Relaxed structures: P4/nmm WO3(001) on I41/a CaWO4(001)

1 cell of WO3(001) on 1 of CaWO4(001), with [010] along [100]; the film is strained by −1.5% and −1.5% in the plane and +1.7% along its normal. The learned potential PET-MAD placed the film on the substrate, for up to three pairs of terminations. DFT then relaxed up to 6 Å on each side of the interface, with the rest of the substrate held and the rest of the film rigid, and the same atoms of each slab alone.

The interface (7 Ca, 64 O and 19 W atoms), relaxed in r2SCAN+rVV10:
90
Lattice="5.2217 0 0 0 5.2217 0 0 0 57.6" pbc="T T F"
O 4.329 1.166 6.724
O 0.888 4.069 6.724
W 5.217 0.004 7.708
Ca 2.607 2.612 7.732
O 1.287 0.911 8.61
O 3.929 4.314 8.608
O 3.968 1.751 9.522
O 1.252 3.473 9.524
Ca 2.609 0.001 10.463
W 5.221 2.611 10.471
O 0.816 1.363 11.45
O 4.404 3.86 11.45
O 3.429 1.351 12.335
O 1.793 3.87 12.335
Ca 0 0 13.313
W 2.611 2.611 13.313
O 1.351 1.793 14.291
O 3.87 3.429 14.291
O 3.87 0.818 15.15
O 1.351 4.404 15.15
W 2.611 0 16.128
Ca 0 2.611 16.128
O 1.793 1.26 17.106
O 3.429 3.962 17.106
O 4.404 1.26 17.965
O 0.818 3.962 17.965
W 0 0 18.942
Ca 2.611 2.611 18.942
O 1.26 0.818 19.92
O 3.962 4.404 19.92
O 3.991 1.786 20.766
O 1.252 3.435 20.784
Ca 2.623 0.009 21.761
W 0.006 2.61 21.76
O 0.902 1.396 22.73
O 4.392 3.88 22.708
O 3.544 1.356 23.536
O 1.775 3.944 23.65
Ca 0.034 0.04 24.461
W 2.693 2.635 24.511
O 3.895 3.461 25.491
O 1.555 1.817 25.586
O 4.195 0.715 26.452
W 4.114 0.564 28.14
O 2.631 4.66 28.325
O 0.085 4.312 28.369
O 0.427 1.719 28.536
O 3.02 2.102 28.483
W 1.519 3.163 28.832
O 4.13 0.549 30.439
O 1.535 3.259 30.554
W 4.145 0.577 32.176
O 0.365 1.747 32.486
O 2.976 2.031 32.491
O 0.073 4.352 32.488
O 2.683 4.649 32.487
W 1.536 3.196 32.788
O 4.14 0.584 34.432
O 1.529 3.195 34.532
W 4.146 0.582 36.175
O 0.365 1.747 36.474
O 2.976 2.031 36.478
O 0.073 4.352 36.476
O 2.683 4.649 36.474
W 1.536 3.196 36.776
O 4.14 0.584 38.419
O 1.529 3.195 38.52
W 4.146 0.582 40.163
O 0.365 1.747 40.461
O 2.976 2.031 40.466
O 0.073 4.352 40.463
O 2.683 4.649 40.462
W 1.536 3.196 40.764
O 4.14 0.584 42.407
O 1.529 3.195 42.507
W 4.146 0.582 44.15
O 0.365 1.747 44.449
O 2.683 4.649 44.45
O 2.976 2.031 44.453
O 0.073 4.352 44.451
W 1.536 3.196 44.751
O 4.139 0.583 46.387
O 1.528 3.191 46.495
W 4.144 0.583 48.103
O 0.036 4.364 48.55
O 0.354 1.706 48.554
O 3.014 2.021 48.557
O 2.698 4.685 48.554
W 1.535 3.197 48.855
O 1.525 3.195 50.539

The strained slab of P4/nmm WO3(001) alone (36 O and 12 W atoms), relaxed in r2SCAN+rVV10:
48
Lattice="5.2217 0 0 0 5.2217 0 0 0 38.4" pbc="T T F"
O 4.25 0.655 7.156
W 4.254 0.653 8.84
O 0.518 1.829 9.148
O 0.2 4.388 9.147
O 3.081 2.147 9.15
O 2.759 4.711 9.15
W 1.644 3.266 9.597
O 4.253 0.66 11.204
O 1.641 3.265 11.32
W 4.259 0.656 12.941
O 0.478 1.82 13.26
O 3.089 2.105 13.265
O 0.185 4.425 13.262
O 2.796 4.722 13.261
W 1.648 3.27 13.563
O 4.253 0.657 15.206
O 1.641 3.269 15.306
W 4.259 0.656 16.949
O 0.478 1.82 17.248
O 0.185 4.425 17.25
O 2.796 4.722 17.249
O 3.089 2.105 17.253
W 1.648 3.27 17.55
O 4.253 0.657 19.194
O 1.641 3.269 19.294
W 4.259 0.656 20.937
O 0.478 1.82 21.235
O 3.089 2.105 21.24
O 0.185 4.425 21.238
O 2.796 4.722 21.236
W 1.648 3.27 21.538
O 4.253 0.657 23.181
O 1.641 3.269 23.282
W 4.259 0.656 24.924
O 0.478 1.82 25.223
O 3.089 2.105 25.228
O 0.185 4.425 25.225
O 2.796 4.722 25.224
W 1.648 3.27 25.525
O 4.252 0.657 27.162
O 1.64 3.264 27.269
W 4.257 0.657 28.878
O 0.466 1.78 29.328
O 3.126 2.094 29.332
O 0.149 4.437 29.324
O 2.811 4.759 29.329
W 1.647 3.27 29.629
O 1.638 3.268 31.313
